Relaxed structures from a DFT study of the 180° domain wall on (11-20) in wurtzite Zn0.917Cd0.083O

They can include metastable forms and reference structures, such as a clean host or a free molecule. Learned potentials proposed many of the starting structures, and made any amorphous part.

The alloy with the wall at one place (Cd10O120Zn110), relaxed in r2SCAN+rVV10:
240
Lattice="10.4756 0 0 0 11.2759 0 -0.0024 2.8464 24.5693" pbc="T T T"
O 0.27 10.532 0.726
O 2.809 3.12 0.845
Zn 10.092 3.146 0.824
O 0.195 4.985 0.813
O 2.853 8.741 0.847
Zn 10.136 8.712 0.804
Zn 2.279 10.598 0.842
Zn 4.829 3.11 0.879
O 8.06 3.057 0.877
O 5.424 4.943 0.925
Zn 7.448 4.896 0.923
Zn 2.223 4.968 0.872
Zn 4.859 8.748 0.87
O 5.401 10.602 0.874
Zn 7.428 10.613 0.909
O 8.122 8.821 1.031
O 0.295 7.698 2.328
Zn 10.06 5.879 2.438
Zn 2.249 7.782 2.445
O 2.81 0.296 2.469
O 7.875 0.307 2.529
Cd 10.051 0.329 2.452
Zn 2.236 2.192 2.472
O 5.407 2.152 2.477
Zn 7.382 2.195 2.493
O 0.281 2.373 2.475
O 2.829 5.901 2.486
Zn 4.799 5.913 2.484
O 8.076 5.92 2.471
O 5.427 7.774 2.451
Zn 7.401 7.773 2.506
Zn 4.803 11.561 2.473
O 2.829 3.117 4.118
Zn 4.801 3.118 4.08
O 8.081 3.125 4.084
Zn 10.059 3.161 4.125
O 0.207 5.033 4.115
Zn 2.18 4.984 4.109
O 5.469 4.958 4.056
Zn 7.441 4.992 4.104
O 2.806 8.714 4.112
Zn 4.802 8.714 4.067
Cd 10.058 8.705 4.106
O 7.885 8.752 4.133
Zn 2.292 10.631 4.14
O 5.351 10.607 4.117
Zn 7.335 10.626 4.153
O 0.347 10.714 4.263
O 5.454 7.7 5.607
O 0.218 2.213 5.736
Zn 2.192 2.18 5.731
O 5.467 2.183 5.667
Zn 7.441 2.173 5.685
O 2.826 5.899 5.743
Zn 4.801 5.861 5.662
O 8.083 5.92 5.714
Zn 4.81 11.62 5.718
O 8.083 11.583 5.704
Zn 10.052 5.879 5.776
Zn 2.195 7.773 5.751
Zn 7.419 7.769 5.758
O 2.842 11.59 5.777
Zn 10.057 11.623 5.792
O 0.239 7.704 5.91
O 5.519 4.892 7.196
Zn 4.815 3.069 7.291
O 8.083 3.083 7.299
Zn 7.483 4.955 7.327
Cd 4.816 8.823 7.344
O 8.053 8.78 7.332
O 2.836 3.112 7.359
Zn 10.051 3.081 7.385
O 0.177 4.948 7.399
Zn 2.149 4.967 7.35
O 2.644 8.77 7.387
Zn 10.054 8.766 7.41
O 0.163 10.653 7.408
Zn 2.139 10.672 7.376
Zn 7.499 10.679 7.356
O 5.541 10.855 7.355
Zn 7.418 2.186 8.918
O 8.051 5.933 8.946
O 0.245 2.156 8.987
Zn 2.216 2.172 8.981
O 5.44 2.231 8.958
O 2.644 5.93 8.995
Cd 4.822 5.872 8.986
Zn 10.048 5.922 9.004
O 0.135 7.81 9.039
Zn 2.105 7.821 9.021
Zn 7.525 7.827 8.976
O 2.847 11.575 8.992
Zn 4.829 11.633 9.003
O 8.07 11.597 9.005
Zn 10.044 11.584 9.04
O 5.576 7.881 9.124
O 8.165 3.22 10.4
O 2.771 3.117 10.631
Zn 4.75 3.101 10.581
Zn 10.117 3.131 10.586
O 0.185 5.016 10.648
Zn 7.474 5.033 10.608
O 2.827 8.74 10.619
O 8.1 8.747 10.599
O 0.243 10.625 10.615
Zn 2.211 10.62 10.597
O 5.446 10.637 10.583
Zn 7.423 10.589 10.577
Zn 2.151 4.994 10.652
Zn 4.803 8.783 10.651
Zn 10.062 8.769 10.663
O 5.514 4.891 10.798
O 5.337 2.045 12.096
Cd 7.506 2.185 12.169
O 8.085 5.957 12.247
O 0.248 7.808 12.25
Zn 7.43 7.82 12.196
O 8.152 11.411 12.197
Zn 4.758 11.486 12.219
Zn 10.109 11.547 12.247
O 2.782 11.555 12.245
O 0.152 2.183 12.253
Zn 2.16 2.157 12.265
O 2.825 5.928 12.257
Zn 4.804 5.99 12.259
Zn 10.062 5.955 12.275
Zn 2.218 7.811 12.262
O 5.454 7.844 12.25
O 8.11 8.804 13.729
Zn 10.123 8.774 13.838
O 5.449 10.623 13.83
Zn 7.481 10.626 13.829
O 2.64 3.09 13.915
Cd 4.912 3.127 13.886
Zn 10.101 3.148 13.895
O 0.176 5.01 13.885
Zn 2.209 4.98 13.865
Zn 7.49 5.046 13.869
O 5.47 5.171 13.873
O 2.835 8.754 13.867
Zn 4.862 8.77 13.861
O 0.21 10.629 13.866
Zn 2.231 10.6 13.866
O 8.051 3.196 13.995
Zn 2.787 2.142 15.642
O 10.11 2.163 15.61
O 2.287 5.938 15.593
Zn 0.246 5.963 15.614
Zn 5.444 5.953 15.649
Zn 2.858 7.796 15.598
O 4.922 7.817 15.573
O 10.241 7.835 15.561
Cd 7.98 7.852 15.647
Zn 5.45 11.542 15.565
Zn 0.218 11.59 15.581
O 2.236 11.564 15.582
O 7.496 11.569 15.573
Zn 8.083 2.157 15.657
O 7.46 5.794 15.673
O 4.809 2.075 15.773
O 4.774 10.548 17.081
Zn 0.248 3.135 17.195
O 2.212 3.137 17.219
Zn 5.496 3.146 17.246
Zn 2.863 4.992 17.212
O 4.837 4.989 17.215
O 10.105 5.006 17.212
O 2.254 8.74 17.206
Zn 5.433 8.734 17.22
Zn 0.283 8.761 17.196
Zn 2.82 10.625 17.19
O 10.131 10.629 17.194
Zn 8.157 10.675 17.193
O 7.472 3.092 17.263
Zn 8.131 4.948 17.267
O 7.395 8.886 17.441
O 4.784 7.712 18.741
O 10.139 2.209 18.837
Zn 0.262 5.933 18.84
O 2.231 5.91 18.845
Zn 5.496 5.895 18.835
Zn 2.825 7.789 18.836
O 10.137 7.814 18.818
Zn 0.256 11.602 18.811
O 2.247 11.599 18.818
Cd 5.504 11.629 18.811
O 7.679 11.617 18.834
Zn 2.828 2.217 18.852
Zn 8.166 2.226 18.891
O 4.782 2.389 18.899
O 7.483 5.957 18.851
Zn 8.163 7.811 18.888
Zn 8.22 10.655 20.449
O 2.229 3.146 20.485
Zn 0.262 3.152 20.456
Zn 5.499 3.192 20.518
O 7.476 3.172 20.465
Zn 2.889 5.008 20.47
Zn 8.118 5.026 20.469
O 10.093 5.016 20.46
O 4.865 5.056 20.501
Zn 0.249 8.747 20.46
O 2.24 8.737 20.468
Cd 5.525 8.712 20.515
O 7.703 8.763 20.544
Zn 2.761 10.644 20.471
O 10.197 10.649 20.454
O 4.705 10.701 20.587
O 7.401 11.694 21.897
Zn 0.261 5.912 22.1
O 2.228 5.92 22.094
O 7.489 5.901 22.111
Zn 2.812 7.798 22.116
O 10.163 7.795 22.099
Zn 0.271 11.618 22.091
O 2.247 11.615 22.119
Zn 5.435 11.648 22.102
Zn 2.875 13.481 22.088
O 4.848 13.513 22.115
Zn 8.11 13.508 22.081
O 10.087 13.473 22.057
Zn 5.511 5.905 22.158
Zn 8.193 7.74 22.152
O 4.763 7.697 22.269
Zn 0.266 3.14 23.641
Zn 5.453 3.133 23.731
O 7.493 3.096 23.727
O 2.292 3.151 23.698
Zn 8.076 4.949 23.722
Zn 2.859 5 23.697
O 10.108 4.976 23.703
O 7.427 8.561 23.721
Zn 0.26 8.803 23.678
O 2.291 8.794 23.722
Zn 2.88 10.637 23.687
O 4.965 10.624 23.723
Cd 7.895 10.639 23.707
O 10.157 10.634 23.654
O 4.889 4.973 23.752
Zn 5.4 8.718 23.772
